Relaxed structures: amorphous Ti83Ta17 oxide

A learned potential made each cell by melting and quenching, and DFT then relaxed it at 0 K.

A cell of the glass, with its volume free (O69Ta6Ti27), relaxed in r2SCAN+rVV10:
102
Lattice="10.586 0 0 0 10.586 0 0 0 10.586" pbc="T T T"
O 3.714 8.903 0.114
O 9.213 9.882 0.172
Ti 1.992 5.857 0.484
O 6.715 9.4 0.522
Ti 6.688 7.598 0.73
O 1.07 2.373 0.864
O 8.675 3.954 0.891
O 1.243 9.956 0.891
Ti 0.059 8.474 1.027
Ti 10.569 0.738 1.185
Ti 7.587 2.53 1.24
O 3.593 5.591 1.167
O 9.675 6.843 1.168
O 1.718 7.539 1.381
Ta 4.517 1.763 1.518
O 5.884 3.462 1.453
O 3.43 0.311 1.656
Ti 3.002 9.121 1.749
O 8.834 1.28 1.831
Ti 9.872 4.979 1.774
O 1.187 4.79 1.918
Ti 7.853 10.082 1.861
O 6.335 1.059 1.956
Ti 4.965 4.91 2.13
O 6.225 6.244 2.072
O 3.291 3 2.244
O 7.764 8.168 2.346
O 9.899 9.743 2.403
Ti 1.428 2.955 2.712
O 4.473 8.731 2.853
O 0.827 1.153 3.001
O 10.136 3.508 3.146
O 8.592 5.426 3.267
Ti 7.488 6.895 3.609
O 7.476 10.243 3.639
O 7.455 2.795 3.664
O 4.57 4.566 3.824
O 2.348 9.592 3.805
O 0.342 8.173 3.933
O 4.792 0.793 3.986
Ti 6.582 1.125 4.032
Ti 0.39 10.078 3.99
O 2.27 6.219 4.286
Ti 8.779 3.812 4.403
Ti 4.183 9.618 4.422
O 1.895 3.429 4.488
O 6.029 6.687 4.681
Ti 3.144 4.829 4.921
O 9.654 0 5.096
O 8.522 7.402 5.103
Ti 1.651 7.768 5.062
O 10.321 4.927 5.547
O 5.793 9.147 5.52
O 3.55 8.082 5.609
O 9.377 2.577 5.821
O 7.043 0.954 5.864
O 7.983 4.705 5.994
Ti 0.75 3.392 6.092
O 1.217 9.514 6.073
O 1.331 1.601 6.183
O 4.254 5.495 6.234
Ta 5.278 7.361 6.269
O 3.875 0.169 6.361
Ti 8.788 0.676 6.517
Ta 9.219 6.358 6.461
O 0.541 7.17 6.52
O 2.065 4.517 6.791
Ta 2.225 0.246 7.121
Ti 5.94 10.344 7.148
O 6.893 6.692 7.313
Ti 8.595 3.64 7.503
O 4.163 3.227 7.665
Ti 0.32 8.668 7.848
O 5.071 8.905 7.942
O 7.691 10.12 7.862
O 10.146 10.311 7.86
O 8.544 1.857 8.005
O 0.069 3.27 7.972
O 9.283 7.661 7.968
Ta 3.448 4.978 8.146
O 4.568 6.647 8.062
O 5.642 1.173 8.156
O 9.203 5.275 8.199
O 2.235 9.131 8.317
O 6.996 3.984 8.462
O 2.097 1.34 8.763
Ti 5.428 2.809 8.877
Ti 6.309 5.928 8.913
Ti 3.737 8.128 9.118
O 2.58 6.547 9.322
Ti 8.551 0.467 9.371
Ta 1.05 2.671 9.496
O 4.933 4.706 9.472
O 2.332 4.094 9.588
Ti 9.609 6.485 9.672
O 0.209 7.975 9.757
O 10.106 1.447 9.968
O 7.731 6.545 10.083
O 7.384 1.647 10.23
O 5.383 7.174 10.161
O 4.441 2.07 10.301
O 0.128 5.162 10.326

A cell of the glass, with its volume free (O66Ta4Ti28), relaxed in r2SCAN+rVV10:
98
Lattice="10.294 0 0 0 10.294 0 0 0 10.294" pbc="T T T"
O 0.141 6.493 0.07
O 4.8 9.375 0.132
Ti 0.482 1.561 0.246
Ta 5.775 7.596 0.213
O 3.86 7.027 0.344
O 7.69 6.96 0.307
O 2.333 0.543 0.418
O 7.51 4.487 0.625
O 9.026 2.167 0.652
Ta 6.154 0.414 0.826
O 1.371 8.592 0.85
O 4.181 4.072 0.928
O 6.428 2.389 1.29
O 6.47 8.841 1.639
O 2.068 6.392 1.703
O 9.236 8.448 1.743
O 5.678 6.287 1.813
Ti 7.485 5.709 1.933
O 0.588 0.964 2.049
O 7.754 0.53 2.103
Ti 4.454 2.666 2.126
O 9.448 5.564 2.114
Ta 0.371 7.145 2.083
Ti 1.98 9.894 2.147
Ti 3.826 6.776 2.407
O 4.823 0.69 2.509
Ti 7.89 2.392 2.548
O 2.686 2.489 2.562
O 3.484 8.689 2.554
Ti 8.069 9.153 2.885
O 9.613 2.801 3.208
O 0.918 8.691 3.237
O 7.64 4.354 3.341
O 7.785 7.169 3.475
Ti 1.203 2.122 3.551
O 5.129 3.356 3.616
O 3.406 5.461 3.55
Ti 9.697 4.678 3.752
Ti 4.793 9.501 3.783
O 1.983 0.362 3.968
O 0.437 6.431 3.954
O 4.949 7.478 4.022
O 1.152 3.984 4.072
O 7.301 1.858 4.209
O 6.587 9.32 4.246
O 9.18 10.05 4.239
Ti 6.584 7.42 4.802
Ti 0.603 9.58 4.881
Ta 2.951 4.473 5.062
Ti 6.167 3.625 5.19
O 0.207 1.587 5.388
O 2.722 2.515 5.365
O 4.088 9.723 5.426
Ti 8.63 1.461 5.472
O 9.409 5.307 5.489
O 1.973 7.985 5.539
O 4.639 4.569 5.836
O 6.824 5.593 5.94
Ti 0.523 6.682 5.861
O 8.069 3.194 6.146
O 9.908 8.304 6.089
O 5.563 2.311 6.231
O 1.991 5.533 6.214
O 6.85 8.141 6.504
Ti 3.237 8.644 6.645
Ti 1.812 1.716 6.701
O 1.35 10.106 6.673
O 4.356 7.217 6.816
O 8.381 0.35 6.896
Ti 8.509 4.822 7.037
O 1.135 3.221 7.469
Ti 5.961 6.631 7.488
O 10.12 5.856 7.711
O 5.389 0.189 7.788
Ti 6.962 9.672 7.848
O 3.112 1.232 7.931
Ti 10.141 9.494 7.86
Ti 5.053 2.168 7.993
O 7.76 6.07 8.187
O 3.99 3.647 8.391
O 6.603 2.897 8.593
O 0.652 8.048 8.568
O 2.991 8.731 8.626
O 8.602 8.688 8.596
O 9.145 3.843 8.698
O 6.122 8.131 8.722
Ti 0.764 4.357 8.775
O 0.173 0.614 8.981
O 2.225 5.602 9.152
O 5.453 5.858 9.165
Ti 9.097 7.017 9.158
Ti 3.544 0.128 9.423
O 7.221 0.273 9.606
Ti 3.945 4.889 9.656
Ti 7.862 3.12 9.855
Ti 1.982 7.407 9.853
O 4.761 1.467 10.01
O 1.104 3.216 10.173

A cell of the glass, with its volume free (O69Ta6Ti27), relaxed in r2SCAN+rVV10:
102
Lattice="10.5955 0 0 0 10.5955 0 0 0 10.5955" pbc="T T T"
O 8.15 6.201 0.071
O 0.02 6.7 0.239
O 4.478 5.043 0.264
Ti 0.486 9.989 0.252
Ta 6.39 5.311 0.518
O 9.09 9.695 0.627
Ti 7.924 8.156 0.734
O 4.472 10.281 0.716
O 1.882 3.331 0.902
Ti 1.623 7.198 0.931
Ti 10.298 2.665 1.169
O 6.071 7.069 1.297
Ti 7.841 0.393 1.393
O 0.559 0.922 1.406
O 4.058 2.384 1.392
Ti 4.97 8.573 1.486
O 8.659 2.017 1.604
O 10.155 4.441 1.709
O 0.608 8.723 1.705
O 6.863 9.285 1.699
Ti 3.217 4.2 2.01
O 7.437 4.96 2.148
O 3.254 7.992 2.106
O 2.221 5.732 2.177
Ti 4.375 0.776 2.256
O 8.834 7.487 2.349
O 6.316 0.94 2.55
Ti 9.267 5.619 2.636
O 2.631 0.157 2.789
O 4.922 4.783 2.93
O 9.611 10.333 3.133
O 4.774 9.547 3.191
Ti 0.734 0.638 3.351
O 10.431 2.324 3.487
O 0.216 6.579 3.531
Ta 10.086 8.55 3.49
O 2.593 3.823 3.723
Ti 3.029 9.03 3.677
Ta 6.468 5.018 3.91
O 4.474 1.679 4.087
O 6.99 3.103 4.127
Ti 1.75 5.706 4.133
O 1.123 9.336 4.145
O 8.762 4.806 4.208
O 6.729 6.889 4.172
Ti 6.399 1.402 4.332
Ti 8.957 2.857 4.513
O 8.212 1.042 4.677
O 2.677 7.091 4.807
O 1.638 1.325 4.888
Ti 3.026 2.338 5.04
O 9.05 8.335 5.065
O 3.449 9.356 5.509
O 0.939 4.997 5.639
Ti 7.3 7.938 5.551
O 6.114 4.884 5.789
O 5.891 8.927 6.004
O 6.211 0.765 6.088
O 8.967 2.812 6.264
O 3.148 3.727 6.322
O 9.931 0.136 6.55
Ti 8.255 0.704 6.636
O 3.821 1.419 6.67
Ti 2.652 7.988 6.721
Ti 4.66 10.294 6.665
O 0.936 8.32 6.822
O 7.176 6.88 7.037
Ta 1.568 4.452 7.34
O 7.968 9.457 7.302
O 0.606 2.776 7.379
O 6.172 3.023 7.624
Ta 6.573 5.034 7.626
Ti 10.014 9.166 7.588
Ti 4.276 2.923 7.748
O 2.512 6.212 7.678
O 4.569 7.527 7.706
O 3.015 9.532 7.891
O 4.658 4.798 8.064
Ti 9.634 3.095 8.221
Ti 6.342 8.442 8.175
O 8.225 1.659 8.324
O 8.32 4.623 8.29
O 9.499 7.49 8.407
O 5.365 10.046 8.373
O 0.14 4.886 8.555
O 2.689 3.453 8.814
O 10.534 9.972 9.092
Ta 3.99 6.325 9.16
O 6.119 6.174 9.261
O 4.667 1.993 9.369
Ti 6.627 2.079 9.364
Ti 9.594 6.108 9.427
O 7.19 8.529 9.701
Ti 3.433 9.728 9.657
O 10.068 2.705 9.979
O 2.293 0.701 10.054
O 2.426 6.314 10.183
O 4.384 8.081 10.171
Ti 2.937 2.345 10.327
O 6.827 3.578 10.328
O 1.967 8.839 10.367
O 6.939 0.74 10.504

A cell of the glass, with its volume free (O69Ta6Ti27), relaxed in r2SCAN+rVV10:
102
Lattice="10.5588 0 0 0 10.5588 0 0 0 10.5588" pbc="T T T"
Ta 8.218 1.171 0.148
O 1.577 1.683 0.062
O 9.513 2.502 0.347
Ti 7.112 6.129 0.338
O 4.776 8.942 0.326
Ti 1.055 0.088 0.488
Ti 2.469 3.3 0.467
Ta 10.12 4.367 0.46
O 10.192 6.296 0.537
O 7.695 7.698 1.187
O 10.31 8.644 1.168
Ta 4.115 5.993 1.258
O 7.031 1.894 1.425
O 4.096 4.021 1.387
O 2.685 7.38 1.468
O 1.121 4.232 1.659
O 6.672 5.066 1.783
O 2.586 10.332 1.849
Ti 0.783 7.201 1.856
Ti 3.932 9.143 1.968
O 0.234 0.409 2.232
O 2.722 2.341 2.184
O 9.259 4.183 2.322
O 8.048 10.133 2.262
O 5.329 7.43 2.423
O 5.484 10.108 2.565
Ti 6.934 8.629 2.786
Ti 6.4 1.21 3.017
Ti 7.655 4.211 3.121
Ti 9.764 9.646 3.063
O 3.904 5.605 3.169
O 0.166 6.15 3.228
Ti 1.736 1.116 3.315
Ti 3.715 3.523 3.272
O 0.865 8.522 3.289
O 5.267 2.556 3.377
Ti 0.555 4.184 3.603
O 8.667 8.029 3.558
O 0.461 2.343 3.674
O 3.458 8.423 3.7
O 7.674 2.516 4.018
O 7.915 5.579 4.224
O 2.205 4.176 4.351
O 3.106 1.923 4.528
Ta 4.744 6.952 4.452
O 6.198 8.316 4.541
O 6.694 0.33 4.697
Ti 9.333 6.696 4.658
O 9.6 10.271 4.68
Ti 1.953 8.623 4.869
O 1.575 10.458 4.858
O 5.358 5.134 4.994
O 10.113 4.689 5.155
O 3.112 6.953 5.536
O 0.363 7.515 5.563
Ti 7.246 1.839 5.787
O 4.081 9.524 5.905
Ti 10.4 0.704 6.049
Ti 5.728 9.921 6.045
Ti 2.61 2.628 6.128
O 0.701 2.343 6.201
O 8.505 7.353 6.299
O 7.021 3.526 6.541
O 8.708 1.227 6.552
O 4.266 3.32 6.633
O 5.409 7.016 6.554
Ti 0.044 4.133 6.832
Ti 5.436 4.855 6.798
O 5.776 1.103 6.868
O 1.975 8.631 6.926
O 1.892 4.235 7.11
O 2.955 1.271 7.441
Ti 3.56 7.421 7.351
Ti 0.361 7.43 7.468
Ti 7.189 7.367 7.472
O 0.539 10.535 7.506
O 10.299 5.775 7.638
O 6.503 9.129 7.643
O 6.964 5.529 7.839
O 9.379 3.355 7.914
O 4.059 5.614 7.965
Ti 2.282 10.136 8.024
Ti 4.566 2.16 8.299
O 1.96 6.772 8.349
O 4.019 8.857 8.406
Ta 7.64 3.746 8.47
O 5.709 3.534 8.695
Ti 2.459 5.005 8.748
O 9.975 8.343 8.773
O 7.555 1.919 9.169
O 3.311 3.184 9.334
O 7.699 7.374 9.329
O 4.875 0.733 9.44
Ti 5.488 9.622 9.405
O 0.898 4.094 9.706
O 1.877 9.697 9.702
O 8.235 4.732 10.087
O 7.384 9.905 10.104
Ta 8.926 8.639 10.299
O 9.749 10.512 10.323
O 5.401 6.297 10.419
O 2.8 5.399 10.534
